Relaxed structures: P42/mnm Bi2MgO6(100) on P21 HfZrO4(001) [ferroelectric hafnia (100)]

1 cell of Bi2MgO6(100) on 2 of HfZrO4(001), with [010] along [100]; the film is strained by +4.4% and +3.7% in the plane and −4.7% along its normal. The learned potential PET-MAD placed the film on the substrate, for up to three pairs of terminations. DFT then relaxed up to 6 Å on each side of the interface, with the rest of the substrate held and the rest of the film rigid, and the same atoms of each slab alone.

The interface (20 Bi, 16 Hf, 10 Mg, 124 O and 16 Zr atoms), relaxed in r2SCAN+rVV10:
186
Lattice="5.0394 0 0 0 10.1206 0 0 0 57.6" pbc="T T F"
O 5.006 1.251 6.664
O 5.006 6.311 6.664
O 2.551 3.938 6.838
O 2.551 8.998 6.838
Zr 3.819 2.526 7.622
Zr 3.819 7.587 7.622
Zr 1.22 0.051 7.772
Zr 1.22 5.111 7.772
O 2.286 1.614 8.475
O 2.286 6.674 8.475
O 4.958 3.786 8.745
O 4.958 8.847 8.745
O 4.916 1.265 9.268
O 4.916 6.325 9.268
O 2.312 4.186 9.592
O 2.312 9.246 9.592
Hf 1.201 2.529 10.199
Hf 1.201 7.589 10.199
Hf 3.86 0.02 10.517
Hf 3.86 5.081 10.517
O 2.828 1.747 11.093
O 2.828 6.807 11.093
O 0.189 3.791 11.502
O 0.189 8.852 11.502
O 0.182 1.266 11.819
O 0.182 6.327 11.819
O 2.894 4.362 12.305
O 2.894 9.422 12.305
Zr 3.859 2.51 12.836
Zr 3.859 7.57 12.836
Zr 1.175 5.04 13.166
Zr 1.175 10.1 13.166
O 2.14 1.832 13.697
O 2.14 6.892 13.697
O 4.842 3.784 14.239
O 4.842 8.844 14.239
O 4.833 1.252 14.409
O 4.833 6.313 14.409
O 2.173 4.335 14.935
O 2.173 9.395 14.935
Hf 1.164 2.516 15.457
Hf 1.164 7.576 15.457
Hf 3.871 5.046 15.792
Hf 3.871 10.106 15.792
O 2.862 1.805 16.314
O 2.862 6.865 16.314
O 0.202 3.782 16.84
O 0.202 8.843 16.84
O 0.193 1.254 17.009
O 0.193 6.314 17.009
O 2.895 4.362 17.552
O 2.895 9.422 17.552
Zr 3.86 2.51 18.083
Zr 3.86 7.57 18.083
Zr 1.176 5.04 18.413
Zr 1.176 10.1 18.413
O 2.141 1.832 18.943
O 2.141 6.892 18.943
O 4.843 3.784 19.486
O 4.843 8.844 19.486
O 4.834 1.252 19.656
O 4.834 6.313 19.656
O 2.174 4.335 20.181
O 2.174 9.395 20.181
Hf 1.165 2.516 20.703
Hf 1.165 7.576 20.703
Hf 3.872 5.046 21.039
Hf 3.872 10.106 21.039
O 2.863 1.805 21.561
O 2.863 6.865 21.561
O 0.213 3.794 22.066
O 0.186 8.835 22.075
O 0.177 1.271 22.323
O 0.191 6.313 22.28
O 2.858 9.354 22.74
O 2.902 4.341 22.776
Zr 3.872 2.561 23.367
Zr 3.839 7.546 23.363
Zr 1.16 10.04 23.627
Zr 1.218 5.085 23.659
O 2.304 1.599 24.234
O 2.124 6.87 24.227
O 0.008 3.759 24.674
O 4.83 8.818 24.71
O 4.823 6.264 24.964
O 4.871 1.25 25.08
O 2.491 4.079 25.325
O 2.223 9.254 25.253
Hf 1.316 2.526 25.861
Hf 1.126 7.643 25.985
Hf 3.672 0 26.261
Hf 4.056 4.872 26.462
O 2.659 6.457 26.755
O 2.464 1.408 27.197
O 0.198 9.329 27.245
O 0.275 3.42 27.29
O 0.197 6.37 27.485
O 2.684 8.659 27.641
O 2.885 4.375 28.137
Bi 1.829 6.08 28.735
Mg 1.684 2.931 28.849
Bi 1.506 9.614 28.922
O 0.703 1.26 29.58
O 0.834 4.541 29.826
O 0.93 7.836 29.792
O 3.315 9.729 30.118
O 3.272 2.814 30.186
O 3.34 6.284 30.172
Bi 4.203 1.212 31.147
Bi 4.229 4.549 31.076
Mg 4.251 7.921 31.075
O 0.207 9.629 31.886
O 0.138 2.856 32.044
O 0.1 6.237 32.037
O 2.666 7.936 32.449
O 2.634 1.166 32.519
O 2.654 4.553 32.468
Mg 1.706 2.856 33.389
Bi 1.706 6.24 33.391
Bi 1.706 9.591 33.389
O 0.761 1.157 34.289
O 0.759 4.553 34.286
O 0.75 7.916 34.33
O 3.269 2.856 34.751
O 3.28 6.218 34.793
O 3.282 9.613 34.791
Bi 4.224 1.179 35.69
Bi 4.227 4.531 35.691
Mg 4.226 7.916 35.69
O 0.143 2.854 36.629
O 0.133 6.218 36.586
O 0.133 9.614 36.588
O 2.652 1.156 37.094
O 2.651 4.555 37.093
O 2.663 7.916 37.053
Mg 1.706 2.856 37.99
Bi 1.706 6.24 37.992
Bi 1.706 9.591 37.991
O 0.761 1.157 38.89
O 0.759 4.553 38.887
O 0.75 7.916 38.932
O 3.269 2.856 39.352
O 3.28 6.218 39.395
O 3.282 9.613 39.392
Bi 4.224 1.179 40.291
Bi 4.227 4.531 40.292
Mg 4.226 7.916 40.292
O 0.143 2.854 41.23
O 0.133 6.218 41.187
O 0.133 9.614 41.189
O 2.652 1.156 41.695
O 2.651 4.555 41.694
O 2.663 7.916 41.654
Mg 1.706 2.856 42.592
Bi 1.706 6.24 42.593
Bi 1.706 9.591 42.592
O 0.761 1.157 43.491
O 0.759 4.553 43.489
O 0.75 7.916 43.533
O 3.269 2.856 43.953
O 3.28 6.218 43.996
O 3.282 9.613 43.993
Bi 4.224 1.179 44.892
Bi 4.227 4.531 44.894
Mg 4.226 7.916 44.893
O 0.108 9.587 45.795
O 0.107 2.85 45.891
O 0.126 6.223 45.855
O 2.671 1.161 46.327
O 2.654 4.502 46.324
O 2.89 7.896 46.536
Bi 1.694 9.602 47.117
Mg 1.72 2.842 47.248
Bi 1.696 6.134 47.236
O 0.755 1.115 48.118
O 0.767 7.913 48.103
O 0.746 4.482 48.223
Mg 3.94 7.911 48.619
O 3.229 2.847 48.74
O 3.107 6.149 48.745
O 3.092 9.675 48.691
Bi 4.263 1.162 49.508
Bi 4.312 4.432 49.734
O 4.473 8.389 50.627
O 0.07 2.617 50.675
O 4.896 9.578 50.908

The strained slab of P42/mnm Bi2MgO6(100) alone (20 Bi, 10 Mg and 60 O atoms), relaxed in r2SCAN+rVV10:
90
Lattice="5.0394 0 0 0 10.1206 0 0 0 38.4" pbc="T T F"
O 4.657 6.47 7.159
O 3.701 7.232 7.518
O 2.287 4.203 7.771
Bi 1.733 5.985 8.576
Bi 1.688 9.584 8.758
Mg 1.622 2.96 9.138
O 0.726 1.198 9.516
O 0.813 7.954 9.621
O 0.642 4.545 9.727
O 3.352 9.642 10.032
O 3.314 2.786 10.109
O 3.228 6.152 10.114
Mg 4.238 7.886 10.991
Bi 4.248 1.164 11.084
Bi 4.184 4.553 11.111
O 0.164 9.595 11.894
O 0.157 2.835 11.977
O 0.097 6.242 11.99
O 2.627 1.135 12.415
O 2.642 7.91 12.386
O 2.607 4.504 12.456
Mg 1.697 2.841 13.357
Bi 1.698 6.225 13.359
Bi 1.697 9.576 13.357
O 0.753 1.142 14.257
O 0.751 4.538 14.254
O 0.742 7.9 14.298
O 3.261 2.841 14.718
O 3.272 6.203 14.761
O 3.273 9.597 14.759
Bi 4.216 1.164 15.658
Bi 4.218 4.516 15.659
Mg 4.218 7.901 15.658
O 0.135 2.839 16.597
O 0.125 6.203 16.554
O 0.124 9.599 16.555
O 2.655 7.901 17.02
O 2.644 1.141 17.061
O 2.643 4.54 17.06
Mg 1.697 2.841 17.958
Bi 1.698 6.225 17.96
Bi 1.697 9.576 17.958
O 0.753 1.142 18.858
O 0.751 4.538 18.855
O 0.742 7.9 18.899
O 3.261 2.841 19.32
O 3.272 6.203 19.362
O 3.273 9.597 19.36
Bi 4.216 1.164 20.259
Bi 4.218 4.516 20.26
Mg 4.218 7.901 20.259
O 0.135 2.839 21.198
O 0.125 6.203 21.155
O 0.124 9.599 21.157
O 2.655 7.901 21.622
O 2.644 1.141 21.663
O 2.643 4.54 21.662
Mg 1.697 2.841 22.559
Bi 1.698 6.225 22.561
Bi 1.697 9.576 22.56
O 0.753 1.142 23.459
O 0.751 4.538 23.456
O 0.742 7.9 23.5
O 3.261 2.841 23.921
O 3.272 6.203 23.963
O 3.273 9.597 23.961
Bi 4.216 1.164 24.86
Bi 4.218 4.516 24.861
Mg 4.218 7.901 24.86
O 0.118 6.208 25.822
O 0.1 9.571 25.762
O 0.099 2.835 25.859
O 2.663 1.145 26.294
O 2.646 4.487 26.292
O 2.882 7.88 26.504
Bi 1.685 9.586 27.084
Mg 1.712 2.826 27.216
Bi 1.688 6.119 27.204
O 0.747 1.1 28.086
O 0.759 7.897 28.071
O 0.737 4.466 28.191
Mg 3.932 7.895 28.587
O 3.221 2.832 28.708
O 3.099 6.134 28.713
O 3.084 9.659 28.659
Bi 4.254 1.147 29.475
Bi 4.303 4.417 29.701
O 0.062 2.602 30.643
O 4.465 8.374 30.595
O 4.888 9.563 30.875

The interface (20 Bi, 16 Hf, 10 Mg, 124 O and 16 Zr atoms), relaxed in r2SCAN+rVV10:
186
Lattice="5.0394 0 0 0 10.1206 0 0 0 57.6" pbc="T T F"
O 0.007 1.216 6.658
O 0.007 6.276 6.658
O 2.485 3.902 6.848
O 2.485 8.962 6.848
Hf 1.207 2.496 7.587
Hf 1.207 7.556 7.587
Hf 3.809 0.032 7.77
Hf 3.809 5.092 7.77
O 2.71 1.572 8.454
O 2.71 6.633 8.454
O 0.101 3.769 8.695
O 0.101 8.83 8.695
O 0.096 1.246 9.241
O 0.096 6.306 9.241
O 2.776 4.206 9.583
O 2.776 9.267 9.583
Zr 3.832 2.51 10.198
Zr 3.832 7.57 10.198
Zr 1.189 0.005 10.489
Zr 1.189 5.065 10.489
O 2.172 1.769 11.079
O 2.172 6.83 11.079
O 4.861 3.786 11.513
O 4.861 8.846 11.513
O 4.843 1.26 11.817
O 4.843 6.321 11.817
O 2.172 4.335 12.295
O 2.172 9.395 12.295
Hf 1.163 2.516 12.817
Hf 1.163 7.576 12.817
Hf 3.87 5.046 13.153
Hf 3.87 10.106 13.153
O 2.861 1.805 13.675
O 2.861 6.865 13.675
O 0.201 3.782 14.2
O 0.201 8.843 14.2
O 0.192 1.254 14.37
O 0.192 6.314 14.37
O 2.894 4.362 14.913
O 2.894 9.422 14.913
Zr 3.859 2.51 15.443
Zr 3.859 7.57 15.443
Zr 1.175 5.04 15.774
Zr 1.175 10.1 15.774
O 2.14 1.832 16.304
O 2.14 6.892 16.304
O 4.842 3.784 16.847
O 4.842 8.844 16.847
O 4.833 1.252 17.017
O 4.833 6.313 17.017
O 2.173 4.335 17.542
O 2.173 9.395 17.542
Hf 1.164 2.516 18.064
Hf 1.164 7.576 18.064
Hf 3.871 5.046 18.399
Hf 3.871 10.106 18.399
O 2.862 1.805 18.921
O 2.862 6.865 18.921
O 0.202 3.782 19.447
O 0.202 8.843 19.447
O 0.193 1.254 19.617
O 0.193 6.314 19.617
O 2.895 4.362 20.16
O 2.895 9.422 20.16
Zr 3.86 2.51 20.69
Zr 3.86 7.57 20.69
Zr 1.176 5.04 21.02
Zr 1.176 10.1 21.02
O 2.141 1.832 21.551
O 2.141 6.892 21.551
O 4.856 3.781 22.077
O 4.836 8.853 22.066
O 4.836 1.252 22.283
O 4.838 6.331 22.316
O 2.203 4.285 22.73
O 2.173 9.375 22.763
Hf 1.186 2.495 23.343
Hf 1.146 7.617 23.327
Hf 3.882 4.995 23.62
Hf 3.83 0.031 23.662
O 2.886 1.798 24.207
O 2.69 6.656 24.239
O 0.05 8.833 24.648
O 0.214 3.773 24.666
O 0.216 1.223 24.927
O 0.14 6.318 25.009
O 2.836 4.215 25.239
O 2.639 9.225 25.31
Zr 3.736 7.61 25.853
Zr 3.914 2.592 25.968
Zr 1.381 5.104 26.231
Zr 1.004 9.947 26.446
O 2.375 1.427 26.772
O 4.864 4.314 27.235
O 2.59 6.494 27.22
O 4.814 8.462 27.287
O 4.849 1.31 27.479
O 2.379 3.609 27.635
O 2.203 9.436 28.12
Bi 3.228 1.031 28.741
Bi 3.548 4.569 28.914
Mg 3.375 7.991 28.856
O 4.351 6.328 29.594
O 4.131 2.788 29.783
O 4.23 9.606 29.822
O 1.743 4.674 30.122
O 1.711 1.225 30.17
O 1.783 7.883 30.188
Mg 0.804 2.868 31.075
Bi 0.825 9.613 31.085
Bi 0.854 6.276 31.151
O 4.853 4.574 31.893
O 4.954 1.184 32.037
O 4.919 7.921 32.05
O 2.39 2.881 32.45
O 2.422 6.233 32.524
O 2.404 9.62 32.471
Bi 3.351 1.187 33.395
Bi 3.351 4.538 33.394
Mg 3.351 7.923 33.393
O 4.307 2.862 34.334
O 4.295 6.224 34.293
O 4.297 9.62 34.29
O 1.776 1.164 34.797
O 1.775 4.559 34.795
O 1.788 7.923 34.755
Mg 0.831 2.862 35.694
Bi 0.832 6.247 35.694
Bi 0.83 9.598 35.695
O 4.923 1.164 36.59
O 4.924 4.561 36.592
O 4.914 7.921 36.633
O 2.393 2.862 37.057
O 2.405 6.223 37.098
O 2.405 9.622 37.097
Bi 3.351 1.187 37.996
Bi 3.351 4.538 37.995
Mg 3.351 7.923 37.994
O 4.307 2.862 38.935
O 4.295 6.224 38.894
O 4.297 9.62 38.891
O 1.776 1.164 39.399
O 1.775 4.559 39.396
O 1.788 7.923 39.356
Mg 0.831 2.862 40.296
Bi 0.832 6.247 40.295
Bi 0.83 9.598 40.296
O 4.923 1.164 41.191
O 4.924 4.561 41.193
O 4.914 7.921 41.235
O 2.393 2.862 41.658
O 2.405 6.223 41.699
O 2.405 9.622 41.698
Bi 3.351 1.187 42.597
Bi 3.351 4.538 42.596
Mg 3.351 7.923 42.596
O 4.307 2.862 43.537
O 4.295 6.224 43.495
O 4.297 9.62 43.493
O 1.776 1.164 44
O 1.775 4.559 43.998
O 1.788 7.923 43.957
Mg 0.831 2.862 44.897
Bi 0.832 6.247 44.897
Bi 0.83 9.598 44.898
O 4.948 4.533 45.799
O 4.931 1.17 45.859
O 4.949 7.917 45.895
O 2.385 6.228 46.331
O 2.402 9.569 46.328
O 2.167 2.842 46.54
Bi 3.363 4.548 47.121
Bi 3.36 1.08 47.241
Mg 3.336 7.909 47.253
O 4.289 2.859 48.107
O 4.302 6.182 48.123
O 4.311 9.549 48.227
Mg 1.116 2.857 48.623
O 1.949 1.096 48.749
O 1.964 4.621 48.695
O 1.827 7.914 48.744
Bi 0.794 6.229 49.512
Bi 0.745 9.499 49.738
O 0.583 3.335 50.631
O 4.986 7.684 50.679
O 0.161 4.525 50.912

The interface (20 Bi, 16 Hf, 10 Mg, 124 O and 16 Zr atoms), relaxed in r2SCAN+rVV10:
186
Lattice="5.0394 0 0 0 10.1206 0 0 0 57.6" pbc="T T F"
O 0.007 1.216 6.75
O 0.007 6.276 6.75
O 2.485 3.902 6.94
O 2.485 8.962 6.94
Hf 1.207 2.496 7.679
Hf 1.207 7.556 7.679
Hf 3.809 0.032 7.862
Hf 3.809 5.092 7.862
O 2.71 1.572 8.546
O 2.71 6.633 8.546
O 0.101 3.769 8.787
O 0.101 8.83 8.787
O 0.096 1.246 9.333
O 0.096 6.306 9.333
O 2.776 4.206 9.675
O 2.776 9.267 9.675
Zr 3.832 2.51 10.29
Zr 3.832 7.57 10.29
Zr 1.189 0.005 10.581
Zr 1.189 5.065 10.581
O 2.172 1.769 11.171
O 2.172 6.83 11.171
O 4.861 3.786 11.605
O 4.861 8.846 11.605
O 4.843 1.26 11.909
O 4.843 6.321 11.909
O 2.172 4.335 12.388
O 2.172 9.395 12.388
Hf 1.163 2.516 12.91
Hf 1.163 7.576 12.91
Hf 3.87 5.046 13.245
Hf 3.87 10.106 13.245
O 2.861 1.805 13.767
O 2.861 6.865 13.767
O 0.201 3.782 14.292
O 0.201 8.843 14.292
O 0.192 1.254 14.462
O 0.192 6.314 14.462
O 2.894 4.362 15.005
O 2.894 9.422 15.005
Zr 3.859 2.51 15.536
Zr 3.859 7.57 15.536
Zr 1.175 5.04 15.866
Zr 1.175 10.1 15.866
O 2.14 1.832 16.396
O 2.14 6.892 16.396
O 4.842 3.784 16.939
O 4.842 8.844 16.939
O 4.833 1.252 17.109
O 4.833 6.313 17.109
O 2.173 4.335 17.634
O 2.173 9.395 17.634
Hf 1.164 2.516 18.156
Hf 1.164 7.576 18.156
Hf 3.871 5.046 18.492
Hf 3.871 10.106 18.492
O 2.862 1.805 19.014
O 2.862 6.865 19.014
O 0.202 3.782 19.539
O 0.202 8.843 19.539
O 0.193 1.254 19.709
O 0.193 6.314 19.709
O 2.895 4.362 20.252
O 2.895 9.422 20.252
Zr 3.86 2.51 20.782
Zr 3.86 7.57 20.782
Zr 1.176 5.04 21.113
Zr 1.176 10.1 21.113
O 2.141 1.832 21.643
O 2.141 6.892 21.643
O 4.864 3.785 22.192
O 4.836 8.856 22.161
O 4.823 1.28 22.35
O 4.821 6.318 22.37
O 2.183 9.382 22.838
O 2.201 4.306 22.893
Hf 1.179 2.521 23.419
Hf 1.155 7.594 23.395
Hf 3.884 10.115 23.717
Hf 3.903 5.012 23.767
O 2.853 1.815 24.403
O 2.692 6.673 24.369
O 0.169 8.851 24.73
O 0.25 3.768 24.826
O 0.259 1.196 24.927
O 0.071 6.366 24.94
O 2.833 9.375 25.329
O 2.999 4.346 25.578
Zr 3.948 2.54 26.03
Zr 3.851 7.724 26.085
Zr 1.486 5.554 26.179
Zr 1.221 10.074 26.359
O 1.947 7.398 26.788
O 2.984 0.946 27.27
O 0.488 1.693 27.332
O 4.851 9.038 27.358
O 4.19 6.454 27.726
O 1.109 4.543 27.791
O 3.546 3.313 28.016
Bi 4.318 1.53 28.981
Bi 4.564 4.847 29.019
Mg 4.596 8.133 29.102
O 0.284 9.942 29.854
O 0.369 6.551 30.012
O 0.213 3.11 30.08
O 2.827 8.266 30.209
O 2.735 1.462 30.297
O 2.888 4.926 30.317
Mg 1.902 3.186 31.275
Bi 1.984 6.562 31.298
Bi 1.893 9.908 31.285
O 1.03 1.475 32.218
O 1.038 4.871 32.207
O 1.026 8.239 32.235
O 3.511 3.177 32.62
O 3.543 9.932 32.605
O 3.553 6.572 32.662
Bi 4.463 1.5 33.571
Bi 4.462 4.851 33.572
Mg 4.463 8.235 33.57
O 0.379 3.175 34.512
O 0.369 6.538 34.467
O 0.367 9.934 34.47
O 2.899 8.235 34.932
O 2.887 1.478 34.972
O 2.888 4.873 34.975
Mg 1.942 3.175 35.872
Bi 1.942 6.56 35.872
Bi 1.944 9.911 35.871
O 0.996 1.476 36.769
O 0.995 4.873 36.767
O 0.986 8.237 36.811
O 3.505 3.175 37.234
O 3.517 6.536 37.274
O 3.516 9.935 37.275
Bi 4.463 1.5 38.172
Bi 4.462 4.851 38.173
Mg 4.463 8.235 38.172
O 0.379 3.175 39.113
O 0.369 6.538 39.069
O 0.367 9.934 39.072
O 2.899 8.235 39.533
O 2.887 1.478 39.574
O 2.888 4.873 39.576
Mg 1.942 3.175 40.473
Bi 1.942 6.56 40.474
Bi 1.944 9.911 40.472
O 0.996 1.476 41.37
O 0.995 4.873 41.369
O 0.986 8.237 41.412
O 3.505 3.175 41.835
O 3.517 6.536 41.875
O 3.516 9.935 41.876
Bi 4.463 1.5 42.773
Bi 4.462 4.851 42.775
Mg 4.463 8.235 42.773
O 0.379 3.175 43.714
O 0.369 6.538 43.67
O 0.367 9.934 43.673
O 2.899 8.235 44.134
O 2.887 1.478 44.175
O 2.888 4.873 44.177
Mg 1.942 3.175 45.074
Bi 1.942 6.56 45.075
Bi 1.944 9.911 45.074
O 1.011 1.483 45.998
O 1.012 4.867 45.999
O 1.002 8.236 46.019
O 3.52 3.176 46.432
O 3.495 6.548 46.499
O 3.496 9.921 46.5
Bi 4.464 1.502 47.369
Bi 4.465 4.85 47.37
Mg 4.456 8.234 47.362
O 0.384 3.175 48.336
O 0.374 6.572 48.261
O 0.371 9.9 48.263
O 3.014 1.478 48.86
O 3.018 4.878 48.862
O 3.002 8.235 48.877
Mg 1.852 3.179 49.717
Bi 1.862 6.543 49.682
Bi 1.862 9.934 49.681
O 1.264 1.414 50.717
O 1.259 4.943 50.715
O 1.15 8.239 50.752

The strained slab of P42/mnm Bi2MgO6(100) alone (20 Bi, 10 Mg and 60 O atoms), relaxed in r2SCAN+rVV10:
90
Lattice="5.0394 0 0 0 10.1206 0 0 0 36" pbc="T T F"
O 3.817 3.217 6.577
O 3.964 6.506 6.613
O 3.965 10.048 6.611
Bi 4.53 1.533 7.648
Bi 4.53 4.901 7.649
Mg 4.533 8.277 7.612
O 0.635 3.216 8.446
O 0.663 6.565 8.471
O 0.663 9.99 8.472
O 3.077 8.277 9.005
O 3.057 1.559 9.078
O 3.057 4.874 9.079
Mg 2.09 3.217 9.971
Bi 2.103 6.604 9.956
Bi 2.103 9.95 9.956
O 1.133 1.536 10.834
O 1.132 4.897 10.835
O 1.16 8.277 10.899
O 3.672 3.217 11.317
O 3.683 6.584 11.336
O 3.683 9.969 11.336
Bi 4.624 1.541 12.247
Bi 4.624 4.892 12.248
Mg 4.624 8.277 12.246
O 0.53 6.579 13.144
O 0.528 9.975 13.146
O 0.54 3.217 13.188
O 3.048 1.52 13.648
O 3.06 8.276 13.608
O 3.049 4.915 13.651
Mg 2.103 3.217 14.548
Bi 2.103 6.601 14.549
Bi 2.105 9.953 14.547
O 1.157 1.518 15.445
O 1.157 4.915 15.444
O 1.147 8.278 15.487
O 3.666 3.216 15.91
O 3.678 6.577 15.95
O 3.677 9.976 15.951
Bi 4.624 1.541 16.848
Bi 4.624 4.892 16.849
Mg 4.624 8.277 16.848
O 0.53 6.579 17.745
O 0.528 9.975 17.748
O 0.54 3.217 17.789
O 3.048 1.52 18.25
O 3.06 8.276 18.209
O 3.049 4.915 18.252
Mg 2.103 3.217 19.149
Bi 2.103 6.601 19.15
Bi 2.105 9.953 19.149
O 1.157 1.518 20.046
O 1.157 4.915 20.045
O 1.147 8.278 20.088
O 3.666 3.216 20.511
O 3.678 6.577 20.552
O 3.677 9.976 20.552
Bi 4.624 1.541 21.449
Mg 4.624 8.277 21.449
Bi 4.624 4.892 21.451
O 0.53 6.579 22.346
O 0.528 9.975 22.349
O 0.54 3.217 22.39
O 3.06 8.276 22.811
O 3.048 1.52 22.851
O 3.049 4.915 22.853
Bi 2.105 9.953 23.75
Mg 2.103 3.217 23.75
Bi 2.103 6.601 23.751
O 1.172 1.524 24.674
O 1.173 4.908 24.675
O 1.163 8.278 24.695
O 3.681 3.218 25.108
O 3.656 6.59 25.175
O 3.657 9.963 25.176
Bi 4.626 1.543 26.045
Bi 4.626 4.892 26.047
Mg 4.617 8.276 26.038
O 0.535 6.613 26.937
O 0.532 9.942 26.939
O 0.545 3.216 27.012
O 3.175 1.519 27.536
O 3.179 4.919 27.538
O 3.163 8.277 27.553
Mg 2.013 3.221 28.393
Bi 2.023 6.585 28.358
Bi 2.023 9.976 28.358
O 1.425 1.456 29.393
O 1.42 4.984 29.392
O 1.311 8.28 29.428
